Relaxed structures: amorphous Zr56Hf44 oxynitride with 23% N

A learned potential made each cell by melting and quenching, and DFT then relaxed it at 0 K.

A cell of the glass, with its volume free (Hf15N14O47Zr19), relaxed in r2SCAN+rVV10:
95
Lattice="10.563 0 0 0 10.563 0 0 0 10.563" pbc="T T T"
O 8.586 3.586 0.038
Zr 9.021 9.511 0.226
Zr 4.201 6.793 0.258
O 2.656 8.824 0.328
Zr 6.424 4.533 0.366
N 5.755 0.67 0.519
Hf 4.159 2.088 0.501
O 8.199 0.925 0.575
N 0.326 0.243 0.787
O 0.848 3.327 0.83
Zr 1.072 7.599 0.779
Hf 4.518 9.654 0.816
Zr 9.236 5.793 1.083
Zr 9.783 2.122 1.195
N 9.612 7.798 1.473
O 3.247 0.588 1.738
O 5.796 2.984 1.708
O 4.964 5.426 1.697
O 7.636 9.487 1.833
O 3.158 3.385 1.865
O 1.571 5.919 2.03
O 4.868 8.023 1.959
O 7.437 5.493 2.097
Zr 6.816 0.943 2.424
O 9.846 4.433 2.541
Zr 1.481 0.058 2.73
O 1.662 8.548 2.687
N 8.426 2.118 2.768
Zr 1.388 3.843 2.906
O 0.479 1.988 3.039
Hf 4.521 3.823 3.311
Hf 5.639 6.683 3.291
Zr 8.854 8.667 3.276
Hf 8.068 4.045 3.507
O 10.114 10.185 3.652
O 5.175 1.868 3.896
Hf 1.828 6.87 3.887
N 3.837 5.88 4.135
O 6.211 4.659 4.208
O 10.269 7.376 4.246
O 7.403 7.545 4.214
O 7.421 10.428 4.222
O 2.847 3.225 4.437
Zr 9.371 1.335 4.581
O 1.081 5.097 4.6
O 5.009 8.118 4.614
O 2.08 0.389 4.676
O 7.884 2.681 5.125
O 8.642 5.067 5.124
Zr 6.452 9.075 5.526
Zr 3.991 1.736 5.576
O 2.417 7.86 5.582
O 0.058 2.582 5.797
Hf 9.344 6.755 5.898
Hf 4.177 6.729 6.126
Hf 2.087 9.745 6.287
O 9.207 0.368 6.37
Zr 1.491 4.128 6.406
Zr 7.078 4.132 6.355
O 8.216 8.392 6.447
N 4.029 10.438 6.385
O 5.449 2.834 6.676
O 0.216 8.296 6.825
O 2.94 2.843 7.029
N 5.557 5.454 6.969
O 0.036 5.725 7.148
N 5.495 8.146 7.148
N 2.768 5.558 7.417
O 8.064 5.825 7.489
Hf 10.041 1.886 7.612
O 0.945 0.312 7.763
Hf 9.385 9.426 7.781
O 8.254 3.048 7.92
Hf 4.383 4.062 8.027
O 6.41 0.266 8.12
O 2.64 8.792 8.123
Zr 1.339 7.111 8.164
Zr 4.708 9.736 8.25
N 0.46 3.485 8.459
Zr 6.47 6.954 8.551
Hf 9.248 4.778 8.782
O 9.128 0.584 8.97
O 8.097 8.622 9.173
Hf 7.136 1.456 9.463
N 0.256 8.638 9.531
O 5.792 2.988 9.564
N 5.221 5.569 9.586
O 3.578 0.439 9.679
O 3.292 3.374 9.716
Zr 1.576 10.252 9.702
Hf 1.564 4.371 9.938
N 5.188 8.344 9.864
N 10.551 5.844 10.017
O 2.379 6.393 10.006
O 7.817 5.877 10.057

A cell of the glass, with its volume free (Hf15N14O47Zr19), relaxed in r2SCAN+rVV10:
95
Lattice="10.7227 0 0 0 10.7227 0 0 0 10.7227" pbc="T T T"
O 9.86 1.598 0.159
Zr 0.134 10.529 0.211
Zr 4.2 1.156 0.251
O 1.641 3.188 0.443
O 2.112 0.57 0.626
Zr 7.806 2.114 0.642
Zr 3.536 4.459 0.584
Zr 4.387 7.94 0.58
Zr 8.413 5.182 0.802
O 4.781 5.997 0.891
Hf 0.645 6.808 0.927
O 6.403 8.364 0.881
O 2.486 7.811 1.168
N 6.099 1.087 1.297
O 6.846 3.812 1.315
N 9.063 7.074 1.305
O 0.361 8.971 1.421
N 8.499 9.832 1.578
O 1.955 5.32 1.742
N 3.871 2.629 1.828
O 9.399 3.719 1.818
Zr 1.868 1.986 2.125
Hf 6.534 10.012 2.158
O 4.396 9.334 2.476
O 0.026 1.339 2.916
Zr 5.657 2.937 2.911
Hf 9.508 8.468 2.86
N 0.381 6.973 3.032
Zr 1.955 8.485 3.145
O 2.456 0.41 3.386
N 7.671 2.063 3.569
Zr 9.534 2.848 3.629
O 1.881 3.266 3.736
Zr 1.525 5.406 3.762
O 0.18 9.428 3.983
N 2.833 6.893 4.223
N 6.461 9.96 4.236
N 4.746 4.208 4.314
Zr 4.305 10.291 4.321
N 4.918 1.509 4.497
O 8.456 7.827 4.536
O 10.265 4.682 4.606
O 7.507 4.936 4.59
Hf 0.888 0.359 4.792
O 2.569 9.346 5.014
Hf 3.353 2.915 5.107
Hf 6.888 1.184 5.222
O 10.399 1.957 5.352
Hf 8.921 5.986 5.422
Hf 7.114 8.763 5.84
Hf 5.929 4.747 5.861
O 2.431 1.231 5.971
O 1.812 4.306 5.98
Hf 3.344 7.703 6.016
O 5.035 8.858 6.118
O 8.166 10.458 6.225
N 6.598 2.849 6.512
O 6.995 6.68 6.452
Zr 0.088 3.373 6.744
O 0.529 10.256 6.711
O 4.433 6.1 6.858
O 3.933 3.467 7.055
N 9.117 4.708 7.112
O 9.899 7.384 7.066
O 1.883 6.919 7.179
O 5.891 0.466 7.399
O 2.899 9.23 7.633
Hf 2.709 5.104 7.702
O 9.112 1.856 7.761
Hf 1.927 0.658 7.866
Zr 0.785 8.573 7.85
Hf 7.907 3.392 8.057
Zr 7.959 0.128 8.208
Hf 5.185 2.345 8.155
N 0.984 2.339 8.334
O 6.186 4.614 8.31
N 6.906 8.847 8.29
O 0.661 4.808 8.357
Zr 6.211 6.709 8.387
Hf 4.793 9.638 8.366
Zr 9.838 6.068 8.631
O 3.794 0.871 8.702
O 4.636 7.637 9.211
O 1.083 10.098 9.244
O 6.984 1.733 9.371
O 2.931 5.264 9.612
O 7.933 6.434 9.646
O 0.169 7.599 9.6
O 9.176 9.942 9.591
O 4.515 2.941 9.999
Zr 0.131 3.25 9.993
O 8.61 3.732 9.97
O 4.613 9.905 10.371
O 10.39 5.279 10.633
Zr 8.176 8.448 10.669

A cell of the glass, with its volume free (Hf15N14O47Zr19), relaxed in r2SCAN+rVV10:
95
Lattice="10.8277 0 0 0 10.8277 0 0 0 10.8277" pbc="T T T"
Zr 9.479 8.817 0.091
Zr 10.352 2.727 0.283
O 7.784 5.422 0.465
Zr 1.263 5.614 0.606
Hf 3.444 8.575 0.573
Zr 5.156 0.645 0.704
Hf 3.983 3.725 0.849
O 5.317 7.652 0.989
O 0.875 1.453 1.152
Hf 7.462 3.387 1.238
N 1.838 9.846 1.19
O 3.531 1.805 1.474
O 0.124 4.1 1.678
O 6.582 1.585 1.837
O 9.064 2.135 1.918
O 5.65 4.216 2.049
O 2.858 4.946 1.968
O 4.516 10.068 2.045
N 9.85 8.738 2.11
O 0.993 6.606 2.29
O 3.253 7.864 2.588
Hf 2.036 0.811 2.699
Zr 1.045 8.577 2.69
O 7.04 9.729 2.769
O 8.183 4.348 2.909
Hf 5.251 8.438 3.014
O 6.956 7.165 3.198
Hf 7.795 0.797 3.323
Hf 10.119 3.464 3.388
Zr 8.48 8.474 3.518
Hf 6.501 5.267 3.63
Zr 2.66 6.085 3.728
O 1.471 10.093 3.98
O 3.436 1.25 4.117
N 0.806 2.031 4.097
O 8.892 2.141 4.46
N 4.677 6.31 4.51
O 6.416 1.092 4.599
O 10.592 4.863 4.656
O 8.736 10.174 4.71
N 1.385 7.427 4.8
O 2.775 4.324 4.899
O 4.943 9.233 4.901
O 9.107 7.501 5.229
Zr 4.793 0.459 5.421
Hf 2.372 2.445 5.464
N 6.674 4.539 5.514
Zr 10.169 1.536 5.853
Zr 1.504 9.235 5.888
Zr 4.603 4.6 5.993
Zr 10.643 6.352 6.006
O 4.44 2.404 6.158
O 10.708 10.545 6.326
O 2.792 0.11 6.463
Zr 5.103 7.733 6.468
Hf 9.063 9.208 6.542
O 0.802 2.631 6.736
O 7.052 8.492 6.856
O 3.051 8.404 7.007
O 8.902 2.406 7.235
Hf 7.774 4.215 7.184
N 10.785 8.184 7.197
N 4.762 5.977 7.414
O 5.234 0.239 7.576
N 9.714 5.125 7.561
N 3.133 3.722 7.825
O 8.319 10.519 7.932
O 1.55 5.859 7.957
O 6.474 2.819 8.061
Hf 3.582 10.002 8.261
Zr 4.458 2.218 8.376
Zr 1.041 3.776 8.388
O 5.035 8.432 8.465
O 7.271 5.522 8.674
Hf 1.106 7.649 8.846
Zr 6.751 9.439 8.815
Zr 7.888 1.598 8.88
Hf 3.475 5.533 8.908
O 2.986 1.001 9.15
O 1.824 9.504 9.184
O 0.479 2.055 9.426
Zr 9.16 5.74 9.481
N 7.78 8.044 9.942
O 6.802 0.273 10.077
O 10.759 4.552 10.066
O 10.187 10.523 10.219
Hf 1.283 0.303 10.316
N 8.446 2.963 10.255
O 2.41 4.144 10.326
O 4.88 5.107 10.313
N 2.622 6.992 10.285
N 10.576 7.185 10.279
O 4.39 9.972 10.262
O 5.08 2.443 10.377
Zr 6.375 6.491 10.482

A cell of the glass, with its volume free (Hf15N14O47Zr19), relaxed in r2SCAN+rVV10:
95
Lattice="10.8115 0 0 0 10.8115 0 0 0 10.8115" pbc="T T T"
Hf 6.325 7.172 0.241
Hf 9.619 3.511 0.334
Hf 2.391 3.938 0.3
N 10.029 8.562 0.48
O 0.604 0.086 0.631
O 2.868 8.252 0.56
O 7.646 3.254 0.665
O 4.244 3.415 0.798
O 7.859 0.321 1.014
Hf 10.03 6.625 1.239
Hf 1.089 9.003 1.185
O 2.055 2.066 1.253
Zr 5.956 4.224 1.321
N 5.934 8.973 1.25
O 5.065 6.064 1.534
O 5.992 1.892 1.681
Hf 3.004 6.608 1.846
N 8.019 6.961 1.835
Zr 7.955 9.278 1.822
O 3.767 10.504 1.802
N 9.836 2.368 1.927
Zr 3.969 1.712 2.065
O 9.901 4.841 2.149
O 2.076 4.73 2.165
N 0.974 7.175 2.271
Zr 0.268 0.903 2.531
Hf 7.942 1.802 2.553
O 0.829 9.698 3.028
O 9.189 0.164 3.188
O 6.84 4.123 3.208
O 3.677 7.848 3.22
Zr 4.951 9.368 3.224
Zr 8.361 5.605 3.489
O 7.014 9.685 3.549
N 4.093 2.581 3.816
Zr 0.637 4.834 3.932
O 1.343 1.395 4.048
Zr 0.678 8.082 4.333
O 9.604 3.91 4.496
N 10.025 6.489 4.486
O 3.918 10.695 4.5
N 7.308 1.785 4.595
O 1.85 6.326 4.844
O 7.318 6.708 4.808
Hf 5.695 3.158 4.925
O 9.75 9.011 5.078
Zr 8.299 10.606 5.082
O 4.68 5.083 5.186
O 5.265 8.59 5.172
Hf 2.772 1.896 5.266
N 1.752 3.741 5.448
Zr 5.583 6.763 5.938
Zr 8.714 2.958 5.963
O 1.705 9.043 5.984
Zr 8.763 7.477 6.097
Hf 3.751 9.547 6.125
Hf 2.858 5.224 6.172
N 9.236 1.046 6.401
O 6.963 4.021 6.434
O 4.541 2.415 6.507
O 7.604 9.269 6.512
O 2.76 0.506 6.923
O 3.74 7.504 6.919
N 6.911 6.869 7.487
O 9.933 6.626 7.577
O 5.01 10.191 7.614
O 9.503 3.733 7.677
O 4.494 5.296 7.908
Zr 1.219 9.775 7.858
O 1.896 5.495 7.96
N 10.046 9.421 8.107
Zr 9.288 0.546 8.321
Zr 4.319 1.354 8.313
Zr 6.296 4.704 8.309
Hf 6.556 8.927 8.27
Zr 10.785 4.974 8.431
O 0.505 0.882 8.455
O 6.038 2.682 8.905
Hf 3.238 6.931 8.908
O 1.572 8.091 8.926
O 7.414 10.739 8.99
Zr 9.697 7.877 9.349
O 3.042 2.506 9.42
O 2.726 10.542 9.517
N 4.983 8.018 9.584
O 8.977 1.974 9.82
O 7.732 8.136 9.829
Zr 1.519 1.275 10.086
O 0.643 3.383 10.107
O 5.12 0.573 10.159
N 10.012 5.718 10.211
O 6.488 5.234 10.29
Hf 6.976 1.458 10.359
O 2.906 5.785 10.593
Hf 4.322 9.634 10.792

A cell of the glass, with its volume free (Hf15N14O47Zr19), relaxed in r2SCAN+rVV10:
95
Lattice="10.8574 0 0 0 10.8574 0 0 0 10.8574" pbc="T T T"
O 8.597 8.881 0.028
Zr 10.659 5.382 0.214
Hf 4.742 2.104 0.358
N 9.502 3.681 0.45
Zr 7.461 10.532 0.569
O 9.008 6.479 0.737
Hf 2.84 4.716 0.805
O 0.575 7.387 0.766
N 3.549 6.598 1.208
Zr 2.336 8.24 1.182
N 3.114 10.297 1.207
O 3.017 2.461 1.588
Zr 9.815 8.363 1.584
Zr 1.542 0.726 1.707
N 0.94 4.441 1.785
N 8.573 1.339 1.899
O 5.833 0.238 1.994
O 5.465 2.957 2.223
N 0.213 9.952 2.203
Zr 9.692 3.278 2.357
O 8.207 9.586 2.548
O 0.167 1.817 2.816
O 5.473 8.526 2.9
Hf 6.842 1.677 3.059
O 3.377 4.797 3.067
Hf 4.359 6.726 3.063
Zr 4.268 10.242 3.088
O 2.929 8.394 3.218
Hf 9.668 0.302 3.276
O 7.82 3.551 3.286
O 6.31 6.175 3.25
O 9.283 7.337 3.252
Zr 3.867 2.711 3.515
O 2.692 0.769 3.682
Hf 1.361 4.674 3.703
Zr 7.298 8.068 3.689
O 10.189 4.677 3.981
O 1.224 6.649 4.263
N 5.246 1.389 4.452
Hf 7.039 4.787 4.539
O 8.098 0.871 4.553
O 2.159 3.097 4.783
O 5.171 4.185 5.021
Zr 10.152 6.557 4.969
O 3.886 6.763 5.146
O 10.55 1.277 5.243
O 7.935 6.454 5.231
O 3.999 9.592 5.223
Hf 2.411 8.237 5.255
O 6.751 8.967 5.371
Zr 1.63 1.152 5.625
O 9.568 8.368 5.756
O 1.312 9.918 5.795
O 7.669 3.455 6.136
Zr 5.671 2.421 6.254
Zr 8.791 1.427 6.457
O 10.303 5.212 6.586
Zr 3.927 5.338 6.65
Zr 5.267 10.199 6.678
O 3.928 1.386 6.792
Hf 7.777 7.863 6.865
O 6.776 0.851 6.981
N 1.328 7.378 6.953
Zr 0.009 9.008 7.303
O 2.277 4.443 7.367
O 9.751 10.808 7.394
O 1.454 1.684 7.648
N 4.896 3.795 7.626
Hf 8.726 4.553 7.807
N 7.397 6.146 7.894
O 6.304 8.834 7.867
Hf 0.847 5.714 8.047
O 4.437 6.463 8.188
O 3.967 9.759 8.155
N 9.408 2.508 8.277
Hf 3.252 2.626 8.313
O 9.169 8.274 8.3
O 0.95 9.974 8.823
Hf 10.687 0.912 8.974
N 9.912 5.684 9.135
Zr 5.671 5.038 9.239
O 7.356 3.958 9.346
Zr 5.004 8.284 9.418
N 3.826 1.267 9.632
Zr 8.296 7.083 9.801
Hf 2.722 10.465 9.777
O 1.648 5.19 9.998
O 3.073 8.473 10.136
O 9.103 0.534 10.172
Hf 8.371 2.453 10.225
O 6.251 6.788 10.24
N 4.321 3.921 10.387
O 5.919 9.599 10.547
O 1.173 0.97 10.566
O 6.631 1.544 10.698

A cell of the glass, with its volume free (Hf15N14O47Zr19), relaxed in r2SCAN+rVV10:
95
Lattice="10.6132 0 0 0 10.6132 0 0 0 10.6132" pbc="T T T"
O 2.294 2.895 0.235
N 4.324 5.775 0.279
O 5.086 8.461 0.272
O 7.101 1.105 0.354
O 9.338 3.692 0.614
Hf 6.842 9.7 0.697
Zr 0.31 10.599 0.657
Zr 3.698 9.895 0.988
Hf 0.612 3.713 1.208
Zr 1.338 7.265 1.17
Zr 3.69 4.056 1.311
Zr 8.621 1.943 1.407
O 1.844 5.343 1.418
O 8.808 10.213 1.376
N 6.764 5.336 1.475
O 9.877 6.803 1.633
Hf 5.372 6.89 1.765
N 0.105 1.702 1.972
O 3.069 8.14 2.045
O 7.203 8.153 1.95
N 0.647 9.095 2.086
O 5.434 10.416 2.104
O 4.86 2.662 2.457
Zr 9.277 8.556 2.637
Zr 8.656 5.393 2.665
O 2.97 0.138 2.846
O 7.792 3.048 2.77
O 2.316 3.352 2.824
O 4.424 5.339 3.002
N 10.351 4.443 3.11
Hf 1.524 1.589 3.43
Zr 6.082 3.894 3.573
O 5.263 7.644 3.648
Zr 4.809 0.984 3.722
Hf 1.921 8.86 3.842
O 8.396 7.098 4.048
O 8.287 9.805 3.968
O 2.118 6.766 4.057
Hf 1.47 4.774 4.202
Hf 6.834 8.43 4.603
O 10.571 8.424 4.583
O 1.118 0.029 4.745
O 7.873 4.691 4.703
Hf 4.121 6.559 4.945
N 5.892 2.331 4.987
N 0.884 2.742 4.957
O 5.71 10.205 5.019
O 3.392 1.331 5.302
O 5.371 4.897 5.289
O 3.362 8.668 5.286
O 8.758 1.505 5.399
Zr 9.724 10.286 5.431
Zr 9.546 3.487 5.469
O 2.983 4.755 5.644
N 0.217 5.237 5.931
Zr 10.024 7.073 6.137
N 5.914 7.329 6.149
Zr 6.93 0.93 6.333
Zr 4.385 3.253 6.42
Zr 1.442 1.531 6.587
Zr 6.938 5.3 6.589
N 8.296 9.392 6.647
Zr 4.177 9.986 6.674
O 8.438 4.042 7.197
O 10.596 2.82 7.325
O 8.363 6.717 7.272
N 0.129 10.585 7.319
O 0.704 7.719 7.422
O 5.103 1.567 7.524
O 5.921 9.89 7.583
N 2.65 2.902 7.729
Hf 1.455 4.604 7.651
O 2.701 0.283 7.793
O 5.685 4.172 7.76
Hf 6.972 8.18 7.821
O 3.538 8.585 8.019
N 7.862 1.41 8.105
O 2.972 5.76 8.183
Zr 1.5 9.256 8.503
Hf 9.106 10.43 8.574
Zr 9.314 3.182 8.941
O 6.034 6.607 8.921
Hf 6.228 1.854 9.301
O 0.352 4.43 9.344
Hf 3.908 7.029 9.267
Hf 3.167 1.691 9.434
O 7.653 9.178 9.516
O 7.42 3.472 9.737
O 10.43 9.298 9.741
O 9.78 1.354 9.959
O 4.738 0.538 10.106
Hf 6.079 4.916 10.09
O 2.136 7.791 10.059
O 4.809 3.205 10.198
N 2.159 0.076 10.388
